Relaxed point defects in Lu2Zn4HfO4S5 (I-4m2)

Each is one defect in a periodic cell, named by the atoms that it adds and removes. Nearby atoms may have rearranged, and its site needn't be the most stable one. Unless it was free, the lattice is the bulk crystal's, which may come from another functional.

One O vacancy (Hf8Lu16O31S40Zn32), relaxed in r2SCAN:
127
Lattice="7.5074 -7.5074 0 22.5223 -7.5074 0 -1.8769 -1.8769 19.5951" pbc="T T T"
Hf 22.522 -7.561 0.028
Hf 7.508 -3.891 0.077
O 26.284 -13.375 1.129
O 15.015 -9.621 1.06
O 22.522 -9.624 1.115
O 18.762 -9.179 1.138
O 11.253 -5.868 1.129
O 15.014 -5.404 1.14
O 3.759 -1.672 1.138
O 20.315 -11.272 1.425
O 24.728 -11.272 1.424
O 13.443 -7.517 1.4
O 16.585 -7.517 1.4
O 5.377 -3.792 1.405
O 9.638 -3.792 1.404
O 9.039 -7.5 1.456
O 20.989 -7.501 1.455
Lu 24.403 -13.15 2.347
Lu 13.164 -9.4 2.326
Lu 16.865 -9.4 2.326
Lu 13.134 -5.642 2.347
Lu 20.645 -9.4 2.359
Lu 5.624 -5.645 2.381
Lu 9.39 -5.645 2.381
Lu 1.877 -1.893 2.359
S 26.271 -13.138 4.313
S 15.015 -9.391 4.292
S 18.753 -9.375 4.294
S 22.522 -9.399 4.306
S 7.507 -5.637 4.302
S 11.266 -5.63 4.313
S 15.015 -5.629 4.301
S 3.769 -1.868 4.293
Zn 22.522 -11.27 5.696
Zn 18.769 -11.25 5.683
Zn 7.507 -7.514 5.688
Zn 11.265 -7.51 5.693
Zn 15.015 -7.508 5.679
Zn 18.765 -7.51 5.693
Zn 7.507 -3.759 5.685
Zn 3.754 -3.742 5.683
S 28.152 -15.016 7.057
S 16.891 -11.258 7.053
S 20.643 -11.258 7.057
S 24.402 -11.258 7.057
S 9.386 -7.508 7.057
S 13.143 -7.508 7.057
S 16.886 -7.507 7.057
S 5.631 -3.75 7.053
Zn 24.399 -13.136 8.426
Zn 13.14 -9.383 8.428
Zn 16.889 -9.383 8.426
Zn 20.645 -9.383 8.429
Zn 5.63 -5.627 8.423
Zn 9.385 -5.628 8.424
Zn 13.138 -5.629 8.426
Zn 1.877 -1.875 8.429
S 22.522 -13.132 9.798
S 11.262 -9.382 9.799
S 15.016 -9.382 9.8
S 18.767 -9.382 9.797
S 3.755 -5.625 9.796
S 7.507 -5.624 9.795
S 11.261 -5.626 9.797
S 0.001 -1.873 9.799
Zn 26.278 -15.01 11.165
Zn 15.016 -11.258 11.172
Zn 18.768 -11.257 11.17
Zn 22.523 -11.257 11.171
Zn 7.505 -7.501 11.165
Zn 11.26 -7.503 11.168
Zn 15.016 -7.502 11.168
Zn 3.753 -3.75 11.172
S 16.893 -11.256 12.543
S 20.645 -11.247 12.54
S 5.631 -7.505 12.538
S 9.381 -7.497 12.535
S 13.138 -7.504 12.536
S 16.896 -7.497 12.535
S 1.876 -3.748 12.543
S 5.631 -3.75 12.541
Zn 20.646 -13.13 13.894
Zn 24.406 -13.134 13.913
Zn 9.377 -9.372 13.903
Zn 13.138 -9.378 13.912
Zn 16.899 -9.372 13.903
Zn 20.646 -9.374 13.919
Zn 5.631 -5.629 13.904
Zn 9.378 -5.627 13.913
S 18.774 -13.127 15.283
S 22.518 -13.127 15.283
S 7.509 -9.359 15.306
S 11.25 -9.376 15.281
S 15.026 -9.377 15.281
S 18.767 -9.359 15.306
S 3.763 -5.638 15.3
S 7.499 -5.638 15.3
Lu 15.004 -11.256 17.234
Lu 18.76 -11.256 17.235
Lu 22.531 -11.256 17.235
Lu 11.253 -7.497 17.23
Lu 15.023 -7.497 17.23
Lu 3.765 -3.749 17.234
Lu 26.296 -14.998 17.281
Lu 7.488 -7.491 17.281
O 20.646 -10.979 18.146
O 13.138 -10.821 18.075
O 24.413 -14.697 18.164
O 16.884 -11.543 18.189
O 13.138 -7.75 18.182
O 9.37 -7.19 18.164
O 1.885 -4.035 18.189
O 5.631 -7.737 18.338
O 18.959 -13.131 18.467
O 22.332 -13.131 18.467
O 7.709 -9.387 18.48
O 11.034 -9.357 18.45
O 15.243 -9.357 18.451
O 18.567 -9.386 18.48
O 3.993 -5.61 18.48
O 7.269 -5.61 18.48
Hf 20.646 -13.163 19.563
Hf 9.392 -9.4 19.589
Hf 13.138 -9.382 19.565
Hf 16.884 -9.4 19.59
Hf 1.89 -5.627 19.587
Hf 9.371 -5.628 19.587
